Relaxed structures from a DFT study of interstitial Li at the threading screw (c-type) dislocation in GaN (P63mc)

They can include metastable forms and reference structures, such as a clean host or a free molecule. Learned potentials proposed many of the starting structures, and made any amorphous part.

The defect in the dipole's cell (Ga336LiN336, charge -3), relaxed in r2SCAN:
673
Lattice="17.5781 -19.2567 2.5678 20.6375 19.2567 -2.5087 0 0 10.3674" pbc="T T T"
N 15.396 13.271 -1.424
N 16.976 10.515 -1.35
N 23.315 10.574 -1.288
N 24.899 13.345 -1.277
N 20.151 10.539 -1.243
N 18.574 13.284 -1.211
N 21.733 13.323 -1.16
N 20.136 16.076 -0.965
N 23.302 16.099 -0.988
Ga 13.751 8.693 -0.925
Ga 26.509 8.76 -0.849
Ga 15.352 11.44 -0.819
Ga 15.346 5.946 -0.658
Ga 16.945 8.693 -0.687
Ga 24.92 11.493 -0.712
Ga 24.914 6.003 -0.644
Ga 20.14 8.709 -0.592
Ga 23.325 8.736 -0.647
Ga 18.545 11.444 -0.628
Ga 21.731 11.473 -0.591
Ga 16.954 14.185 -0.612
Ga 18.545 5.957 -0.504
Ga 21.737 5.973 -0.499
Ga 20.13 14.211 -0.471
Ga 23.32 14.23 -0.503
Ga 16.956 3.211 -0.321
Ga 20.151 3.22 -0.272
Ga 23.337 3.236 -0.339
Ga 18.52 16.952 -0.273
N 4.251 3.241 -0.242
Ga 21.704 16.969 -0.231
Ga 12.198 0.467 0.031
Ga 15.385 0.471 0.001
Ga 18.569 0.471 0.011
Ga 21.744 0.48 0.013
N 7.494 3.227 0.067
N 32.86 3.259 0.106
N 9.263 0.394 0.244
Ga 2.629 2.29 0.239
Ga 17.009 -2.28 0.333
Ga 23.381 -2.265 0.362
Ga 5.824 2.287 0.363
Ga 34.471 2.265 0.393
Ga 13.827 -2.276 0.497
Ga 26.555 -2.236 0.547
N 9.049 5.938 0.505
N 31.245 5.985 0.542
Ga 31.282 2.191 0.64
N 29.624 3.219 0.727
N 10.616 8.681 0.688
Ga 24.978 -5.019 0.761
N 8.95 -3.132 0.795
N 10.737 3.208 0.815
N 29.662 8.748 0.781
N 7.433 -5.904 0.943
Ga 12.247 -5.012 0.931
Ga 9.047 2.385 0.881
Ga 7.389 5.028 0.88
Ga 32.881 5.024 0.919
Ga 10.637 -2.235 0.955
N 12.22 5.932 0.972
N 28.074 5.979 0.999
N 13.793 8.675 1.03
Ga 28.133 -5.036 1.146
N 31.418 -3.204 1.074
Ga 8.982 7.77 1.149
N 26.487 8.745 1.105
N 15.399 11.405 1.132
Ga 10.653 -7.753 1.174
N 24.903 11.505 1.243
N 5.819 -3.153 1.329
N 15.372 5.908 1.299
N 24.906 5.96 1.311
N 16.969 8.665 1.266
N 23.317 8.723 1.307
N 18.573 11.426 1.324
N 17.021 14.145 1.339
Ga 29.742 -7.794 1.422
Ga 9.065 -4.972 1.386
N 34.577 -3.22 1.445
Ga 29.707 -2.302 1.386
N 13.799 3.132 1.443
N 26.511 3.17 1.372
Ga 10.581 5.02 1.395
Ga 29.726 5.004 1.391
N 20.147 8.689 1.361
N 21.733 11.476 1.362
Ga 7.477 -7.753 1.527
N 18.554 5.921 1.451
N 21.735 5.94 1.456
Ga 12.163 7.778 1.531
N 20.155 14.227 1.482
N 23.318 14.257 1.451
Ga 31.338 -5.045 1.643
N 28.219 0.325 1.587
N 16.972 3.16 1.636
N 23.339 3.178 1.621
Ga 28.118 7.808 1.595
Ga 13.759 10.523 1.629
N 7.167 -0.364 1.677
N 20.155 3.173 1.684
Ga 26.525 10.573 1.745
N 18.576 16.987 1.682
N 21.732 17.007 1.722
Ga 5.876 -5.02 1.802
N 1.041 -0.406 1.85
N 4.172 -0.384 1.814
N 32.995 -0.448 1.784
Ga 28.181 2.267 1.847
Ga 15.349 7.773 1.835
Ga 15.381 13.237 1.802
Ga 7.399 -2.246 1.904
N 29.473 -0.393 1.949
N 36.109 -0.42 1.883
N 24.961 0.404 1.917
Ga 13.752 5.024 1.87
Ga 26.543 5.042 1.856
Ga 24.936 7.808 1.877
Ga 16.958 10.511 1.88
Ga 23.339 10.559 1.942
N 12.251 0.29 1.986
N 15.411 0.395 1.957
N 18.584 0.417 1.965
N 21.766 0.421 1.968
Ga 18.552 7.779 1.999
Ga 21.748 7.793 2.014
Ga 20.154 10.528 1.99
Ga 18.57 13.248 2.026
Ga 24.932 13.324 1.951
Ga 32.958 -2.342 2.07
Ga 12.229 2.22 2.062
Ga 16.954 5.036 2.101
Ga 23.351 5.048 2.101
Ga 21.741 13.3 2.069
Ga 4.249 -2.273 2.196
N 2.619 2.357 2.195
Ga 20.155 5.043 2.17
Ga 23.327 16.062 2.24
N 15.417 -16.012 2.316
N 18.619 -16.015 2.259
N 17.014 -2.335 2.287
N 20.201 -2.329 2.26
N 23.398 -2.335 2.321
Ga 8.807 0.348 2.321
Ga 15.384 2.288 2.324
Ga 24.969 2.299 2.285
N 5.803 2.383 2.312
Ga 20.14 16.043 2.265
N 13.838 -2.356 2.448
Ga 18.571 2.298 2.402
Ga 21.767 2.303 2.398
N 34.448 2.355 2.354
N 17.006 -13.28 2.525
N 20.212 -13.284 2.523
N 18.61 -5.069 2.493
N 21.801 -5.071 2.528
N 26.62 -2.396 2.522
Ga 31.365 0.359 2.502
N 18.608 -10.546 2.622
N 17.012 -7.805 2.648
N 20.208 -7.809 2.624
N 15.42 -5.073 2.601
Ga 34.506 0.443 2.628
Ga 2.602 0.466 2.594
Ga 5.717 0.478 2.596
N 13.807 -13.264 2.703
N 23.421 -13.298 2.698
N 21.81 -10.553 2.691
N 15.41 -10.536 2.714
N 24.992 -5.077 2.717
Ga 17.008 -0.451 2.707
Ga 26.573 -0.463 2.675
Ga 20.187 -0.446 2.702
Ga 23.381 -0.439 2.715
Ga 37.66 0.455 2.654
N 31.245 2.259 2.727
Ga 17.014 -16.97 2.804
N 13.816 -7.803 2.822
N 23.403 -7.817 2.751
Ga 13.847 -0.455 2.764
N 8.962 2.273 2.838
N 7.418 5.056 2.833
N 25.006 -10.575 2.915
N 12.236 -5.08 2.883
N 10.683 -2.415 2.915
N 32.836 5.066 2.869
N 12.206 -10.519 2.952
N 26.583 -7.849 3.019
Ga 18.618 -3.199 2.984
Ga 21.803 -3.192 3.007
Ga 4.195 3.212 2.986
Ga 18.602 -14.221 3.074
N 10.614 -7.756 3.131
N 28.163 -5.176 3.099
Ga 15.446 -3.205 3.08
Ga 10.719 -0.529 3.119
N 9.026 7.755 3.107
Ga 15.415 -14.228 3.155
Ga 21.787 -14.223 3.157
Ga 17.029 -5.956 3.219
Ga 20.207 -5.952 3.186
Ga 24.994 -3.178 3.163
Ga 17.013 -11.471 3.26
Ga 20.196 -11.468 3.252
Ga 18.612 -8.712 3.271
Ga 21.791 -8.712 3.327
Ga 23.383 -5.951 3.301
N 9.015 -4.98 3.346
N 29.836 -2.702 3.309
Ga 7.372 3.178 3.28
Ga 32.815 3.156 3.29
Ga 13.83 -11.461 3.427
Ga 23.376 -11.477 3.408
Ga 15.432 -8.713 3.368
N 29.785 -7.836 3.378
Ga 13.856 -5.967 3.407
Ga 12.305 -3.233 3.383
N 10.624 4.965 3.356
N 29.648 4.996 3.354
Ga 24.961 -8.734 3.533
N 7.437 -7.741 3.484
N 12.203 7.739 3.49
N 28.074 7.805 3.546
Ga 12.24 -8.697 3.605
Ga 26.526 -6.002 3.587
N 31.424 -5.137 3.586
Ga 28.123 -3.349 3.649
N 13.795 10.503 3.586
Ga 10.652 -11.466 3.732
Ga 8.976 5.921 3.73
N 26.492 10.577 3.698
Ga 10.658 -5.925 3.753
N 5.851 -4.971 3.759
N 27.984 2.21 3.813
N 13.795 4.98 3.828
N 26.47 5.038 3.806
Ga 31.279 5.936 3.772
N 15.38 7.749 3.791
N 24.901 7.807 3.829
N 16.985 10.504 3.833
N 15.421 13.241 3.754
Ga 9.066 -8.688 3.937
Ga 28.148 -8.728 3.853
N 7.435 -2.164 3.862
Ga 29.531 -0.92 3.855
Ga 10.571 8.691 3.917
N 20.155 10.535 3.942
N 23.321 10.564 3.894
N 24.904 13.336 3.905
Ga 29.754 -5.99 3.997
Ga 9.082 -3.158 4
N 33.094 -2.449 3.991
N 12.239 2.177 4.006
Ga 10.561 3.136 4.007
Ga 29.659 3.136 4.031
N 18.562 7.764 3.951
N 21.735 7.786 3.966
Ga 29.703 8.725 4.008
N 18.576 13.282 3.979
N 21.737 13.319 4.023
N 16.968 5.005 4.055
N 20.144 5.02 4.122
N 23.313 5.031 4.053
Ga 7.48 -5.923 4.17
N 4.265 -2.226 4.151
N 31.343 -0.382 4.24
N 24.885 2.259 4.235
Ga 12.153 5.927 4.2
Ga 28.118 5.957 4.212
N 20.144 16.075 4.219
N 23.306 16.096 4.196
Ga 31.392 -3.3 4.308
N 15.381 2.246 4.277
Ga 13.752 8.688 4.259
Ga 26.525 8.731 4.329
N 18.557 2.262 4.355
N 21.728 2.269 4.35
Ga 15.361 11.424 4.364
N 2.657 0.508 4.544
N 5.855 0.54 4.527
Ga 15.347 5.943 4.526
Ga 24.934 5.98 4.536
Ga 16.95 8.686 4.497
Ga 23.335 8.726 4.535
Ga 24.927 11.482 4.47
Ga 5.899 -3.17 4.554
N 26.339 -0.586 4.602
N 34.532 0.513 4.558
N 37.695 0.503 4.605
Ga 26.533 3.23 4.607
Ga 20.145 8.705 4.592
Ga 18.547 11.442 4.558
Ga 21.736 11.468 4.592
Ga 16.951 14.186 4.584
Ga 34.587 -3.32 4.717
N 13.774 -0.505 4.72
N 16.97 -0.49 4.661
N 20.145 -0.488 4.654
N 23.293 -0.494 4.66
Ga 13.743 3.199 4.666
Ga 18.549 5.954 4.68
Ga 21.745 5.966 4.685
Ga 20.133 14.21 4.711
Ga 23.324 14.226 4.68
N 17.006 -16.909 4.763
N 18.592 -3.228 4.938
Ga 7.506 -0.4 4.915
N 4.247 3.241 4.942
Ga 16.956 3.21 4.862
Ga 20.153 3.218 4.912
Ga 23.345 3.224 4.85
Ga 18.522 16.961 4.898
N 18.601 -14.171 5.029
N 15.39 -3.228 5.036
N 21.792 -3.233 4.963
Ga 33.055 -0.68 4.953
Ga 4.259 -0.445 5.047
Ga 27.944 0.446 4.951
Ga 21.708 16.969 4.952
N 15.403 -14.176 5.111
N 21.797 -14.167 5.111
N 20.204 -5.969 5.14
N 25 -3.25 5.124
Ga 1.059 -0.455 5.079
Ga 36.092 -0.46 5.121
N 10.465 -0.4 5.099
N 17.003 -11.439 5.214
N 20.203 -11.44 5.205
N 18.605 -8.704 5.224
N 17.002 -5.964 5.172
Ga 12.197 0.466 5.214
Ga 15.384 0.469 5.184
Ga 18.567 0.469 5.193
Ga 21.739 0.474 5.194
Ga 24.897 0.479 5.171
N 15.403 -8.698 5.321
N 21.806 -8.713 5.281
N 23.406 -5.981 5.257
N 12.168 -3.197 5.346
N 7.492 3.229 5.251
N 32.781 3.331 5.271
N 23.403 -11.458 5.362
N 13.801 -11.436 5.38
N 13.796 -5.954 5.362
N 9.263 0.393 5.427
Ga 2.622 2.291 5.422
Ga 18.589 -16.051 5.488
N 25.004 -8.736 5.49
N 26.605 -5.99 5.545
Ga 17.008 -2.281 5.516
Ga 20.196 -2.28 5.488
Ga 23.386 -2.269 5.547
Ga 5.822 2.288 5.546
Ga 15.394 -16.067 5.556
N 12.2 -8.689 5.56
N 28.257 -3.221 5.619
Ga 34.38 2.28 5.591
N 10.606 -11.454 5.69
N 10.594 -5.922 5.712
Ga 18.611 -5.033 5.722
Ga 13.827 -2.278 5.68
Ga 30.631 0.516 5.722
N 9.048 5.942 5.689
N 31.214 6.03 5.731
Ga 17.001 -13.305 5.754
Ga 20.186 -13.298 5.752
N 28.193 -8.749 5.811
Ga 15.427 -5.033 5.831
Ga 21.797 -5.032 5.757
Ga 26.581 -2.266 5.756
Ga 13.816 -13.31 5.921
Ga 23.37 -13.307 5.926
Ga 15.419 -10.546 5.942
Ga 18.602 -10.546 5.853
Ga 21.787 -10.547 5.921
N 9.023 -8.684 5.893
Ga 17.017 -7.789 5.878
Ga 20.201 -7.789 5.854
Ga 24.977 -5.029 5.948
N 10.617 8.69 5.873
Ga 23.386 -7.793 5.981
N 29.797 -5.993 5.955
N 8.951 -3.136 5.978
N 10.736 3.211 5.998
N 29.386 3.451 5.964
N 29.65 8.778 5.964
Ga 24.973 -10.563 6.145
Ga 13.833 -7.786 6.052
N 7.435 -5.913 6.125
Ga 12.246 -5.015 6.114
Ga 10.637 -2.237 6.138
Ga 9.046 2.387 6.064
Ga 7.389 5.03 6.064
Ga 32.879 5.093 6.102
Ga 12.234 -10.542 6.178
N 31.463 -3.282 6.246
N 12.218 5.936 6.156
N 27.985 6.094 6.158
N 13.791 8.683 6.214
Ga 26.564 -7.798 6.251
Ga 28.158 -5.021 6.336
Ga 31.143 2.658 6.253
Ga 8.983 7.775 6.333
N 26.454 8.792 6.282
N 15.397 11.416 6.318
Ga 10.651 -7.762 6.356
N 24.889 11.524 6.424
N 5.821 -3.157 6.512
N 26.383 3.312 6.548
N 15.369 5.912 6.483
N 24.855 6.017 6.487
N 16.965 8.672 6.45
N 20.135 8.703 6.544
N 23.295 8.748 6.487
N 18.558 11.45 6.51
N 21.722 11.488 6.545
N 16.987 14.204 6.536
Ga 29.742 -7.805 6.609
Ga 9.065 -4.976 6.569
N 13.796 3.134 6.626
Ga 10.58 5.022 6.578
Ga 29.623 5.186 6.613
N 18.547 5.927 6.634
N 21.715 5.955 6.638
N 23.31 14.264 6.634
Ga 7.479 -7.762 6.71
N 34.567 -3.222 6.668
Ga 29.876 -2.325 6.747
Ga 12.162 7.783 6.715
N 20.145 14.236 6.665
Ga 31.369 -5.088 6.814
N 27.707 0.614 6.767
N 16.964 3.163 6.819
N 23.296 3.2 6.803
Ga 28.084 7.883 6.782
Ga 13.756 10.533 6.812
N 7.169 -0.367 6.859
N 33.121 -0.419 6.854
N 20.137 3.18 6.867
Ga 26.51 10.603 6.929
N 18.566 16.997 6.854
N 21.723 17.008 6.907
Ga 5.878 -5.024 6.985
N 1.059 -0.406 7.032
N 4.179 -0.386 6.996
Ga 26.488 5.133 7.043
Ga 15.346 7.778 7.018
Ga 15.373 13.248 6.993
Ga 7.4 -2.248 7.088
N 30.328 -0.579 7.117
N 36.156 -0.407 7.07
N 15.405 0.396 7.14
N 18.565 0.419 7.148
N 21.717 0.426 7.148
N 24.833 0.421 7.118
Ga 28.011 2.384 7.082
Ga 13.75 5.026 7.054
Ga 24.912 7.847 7.061
Ga 16.954 10.518 7.065
Ga 23.327 10.576 7.125
Ga 24.924 13.336 7.135
N 12.248 0.292 7.17
Ga 12.226 2.222 7.245
Ga 18.546 7.785 7.182
Ga 21.736 7.806 7.196
Ga 20.142 10.543 7.172
Ga 18.547 13.282 7.206
Ga 32.92 -2.241 7.254
Ga 16.949 5.039 7.284
Ga 23.331 5.066 7.281
Ga 21.731 13.309 7.253
N 18.606 -16.018 7.444
Ga 4.251 -2.275 7.38
N 20.193 -2.33 7.444
Ga 24.929 2.32 7.449
N 2.622 2.357 7.379
Ga 20.145 5.049 7.352
Ga 20.124 16.047 7.446
Ga 23.32 16.066 7.423
N 15.374 -16.023 7.515
N 17.01 -2.334 7.471
N 23.38 -2.334 7.505
Ga 8.808 0.348 7.503
Ga 15.379 2.289 7.507
N 5.805 2.382 7.496
N 13.836 -2.354 7.631
Ga 18.561 2.299 7.584
Ga 21.746 2.307 7.578
N 34.426 2.376 7.551
N 16.999 -13.283 7.708
N 20.209 -13.285 7.706
N 18.609 -5.07 7.676
N 21.801 -5.074 7.712
N 26.606 -2.336 7.724
N 18.607 -10.547 7.806
N 17.014 -7.803 7.831
N 20.208 -7.811 7.807
N 15.42 -5.072 7.784
Ga 26.518 -0.379 7.842
Ga 34.521 0.435 7.801
Ga 2.612 0.466 7.777
Ga 5.721 0.477 7.779
Ga 37.685 0.46 7.842
N 23.421 -13.296 7.882
N 13.806 -13.239 7.875
N 21.811 -10.552 7.875
N 15.412 -10.529 7.894
N 23.406 -7.813 7.936
N 24.996 -5.066 7.902
Ga 13.843 -0.454 7.948
Ga 16.998 -0.451 7.891
Ga 20.161 -0.447 7.887
Ga 23.317 -0.438 7.9
Ga 16.992 -16.97 7.989
N 13.817 -7.798 8.005
Li 31.723 0.71 7.973
N 8.963 2.273 8.021
N 7.419 5.057 8.017
N 25.01 -10.566 8.1
N 12.205 -10.505 8.134
N 12.236 -5.077 8.066
N 10.682 -2.412 8.098
N 31.179 2.664 8.126
N 32.873 5.167 8.054
N 26.593 -7.824 8.205
Ga 18.613 -3.201 8.167
Ga 21.794 -3.197 8.189
Ga 4.197 3.213 8.168
Ga 15.402 -14.226 8.335
Ga 18.598 -14.222 8.257
Ga 21.786 -14.222 8.341
N 10.613 -7.746 8.313
N 28.184 -5.09 8.29
Ga 15.444 -3.204 8.264
Ga 24.991 -3.163 8.332
Ga 10.718 -0.527 8.303
N 9.028 7.758 8.29
Ga 17.011 -11.471 8.443
Ga 20.196 -11.468 8.436
Ga 17.029 -5.955 8.402
Ga 20.206 -5.954 8.37
Ga 15.434 -8.707 8.55
Ga 18.612 -8.713 8.454
Ga 21.794 -8.711 8.511
Ga 23.388 -5.947 8.485
N 9.014 -4.975 8.529
Ga 7.373 3.179 8.464
Ga 32.874 3.279 8.53
N 10.625 4.967 8.54
Ga 23.378 -11.473 8.591
Ga 13.833 -11.442 8.609
N 29.784 -7.814 8.566
Ga 13.856 -5.963 8.59
Ga 12.305 -3.23 8.566
N 29.593 5.17 8.557
Ga 24.97 -8.721 8.715
N 7.431 -7.727 8.667
N 29.872 -2.535 8.698
N 12.203 7.742 8.673
N 28.05 7.865 8.737
Ga 12.241 -8.685 8.788
Ga 26.55 -5.963 8.76
N 31.43 -5.117 8.767
Ga 28.156 -3.23 8.838
N 13.794 10.511 8.768
Ga 10.647 -11.425 8.919
Ga 10.658 -5.918 8.936
N 5.846 -4.965 8.943
Ga 8.977 5.922 8.914
Ga 31.288 5.981 8.95
N 26.482 10.6 8.884
Ga 28.151 -8.717 9.038
N 7.433 -2.162 9.046
Ga 29.918 -0.518 8.963
N 27.975 2.351 9.031
N 13.795 4.981 9.011
N 26.449 5.097 9.003
N 15.378 7.753 8.974
N 24.888 7.831 9.016
Ga 9.063 -8.665 9.122
Ga 29.651 3.294 9.13
N 18.557 7.769 9.135
N 21.728 7.793 9.15
Ga 10.572 8.694 9.1
Ga 29.75 -5.958 9.175
Ga 9.081 -3.154 9.184
N 32.996 -2.256 9.21
N 12.24 2.178 9.189
Ga 10.562 3.137 9.191
N 16.967 5.007 9.238
N 23.303 5.045 9.237
Ga 29.701 8.745 9.193
N 4.261 -2.225 9.335
N 20.14 5.023 9.306
Ga 7.478 -5.912 9.354
N 24.877 2.291 9.411
Ga 12.154 5.929 9.383
Ga 28.087 6.028 9.413
Ga 31.397 -3.297 9.507
N 15.381 2.247 9.461
N 18.557 2.263 9.539
N 21.726 2.273 9.535
Ga 5.896 -3.166 9.738
N 2.659 0.508 9.729
N 5.856 0.539 9.711
N 16.972 -0.489 9.846
N 20.15 -0.484 9.841
N 26.42 -0.483 9.824
N 34.545 0.505 9.772
N 37.702 0.503 9.795
Ga 13.743 3.2 9.849
Ga 26.509 3.274 9.78
N 17.01 -16.902 9.947
Ga 34.522 -3.223 9.861
N 13.774 -0.503 9.904
N 23.306 -0.485 9.854
Ga 28.098 0.482 9.944
N 31.338 0.496 9.967
N 18.593 -3.225 10.122
N 21.791 -3.23 10.146
Ga 7.507 -0.399 10.099
N 18.606 -14.167 10.212
N 15.391 -3.225 10.22
Ga 32.906 -0.467 10.192
Ga 4.26 -0.445 10.232
N 15.409 -14.161 10.291
N 21.799 -14.167 10.294
N 20.205 -5.967 10.324
N 24.995 -3.231 10.294
Ga 1.062 -0.457 10.263
Ga 36.096 -0.47 10.293
N 10.465 -0.399 10.283
Ga 24.909 0.508 10.32
N 17.008 -11.433 10.397
N 20.206 -11.438 10.389
N 18.608 -8.7 10.407
N 17.005 -5.959 10.355
N 23.408 -5.974 10.441
N 23.404 -11.457 10.545
N 15.41 -8.684 10.503
N 21.808 -8.71 10.464
N 13.798 -5.947 10.546
N 12.168 -3.194 10.529
N 13.816 -11.399 10.563
Ga 15.398 -16.056 10.724
Ga 18.594 -16.046 10.671
N 12.203 -8.673 10.744
N 25.004 -8.736 10.671
N 26.597 -5.991 10.719
Ga 20.195 -2.278 10.672
N 28.198 -3.234 10.797
Ga 17.008 -13.299 10.937
Ga 20.189 -13.296 10.936
N 10.609 -11.412 10.875
N 10.593 -5.914 10.895
Ga 18.613 -5.03 10.906
Ga 21.797 -5.029 10.941
Ga 18.606 -10.542 11.036
N 28.195 -8.743 10.996
Ga 20.204 -7.787 11.038
Ga 15.429 -5.03 11.015
Ga 13.849 -13.261 11.115
Ga 23.371 -13.306 11.109
Ga 15.432 -10.527 11.128
Ga 21.789 -10.545 11.104
N 9.021 -8.665 11.078
Ga 17.023 -7.782 11.063
N 29.792 -5.974 11.135
Ga 13.837 -7.777 11.237
Ga 23.387 -7.789 11.164
Ga 24.973 -10.563 11.327
Ga 12.242 -10.522 11.364
Ga 26.56 -7.8 11.432
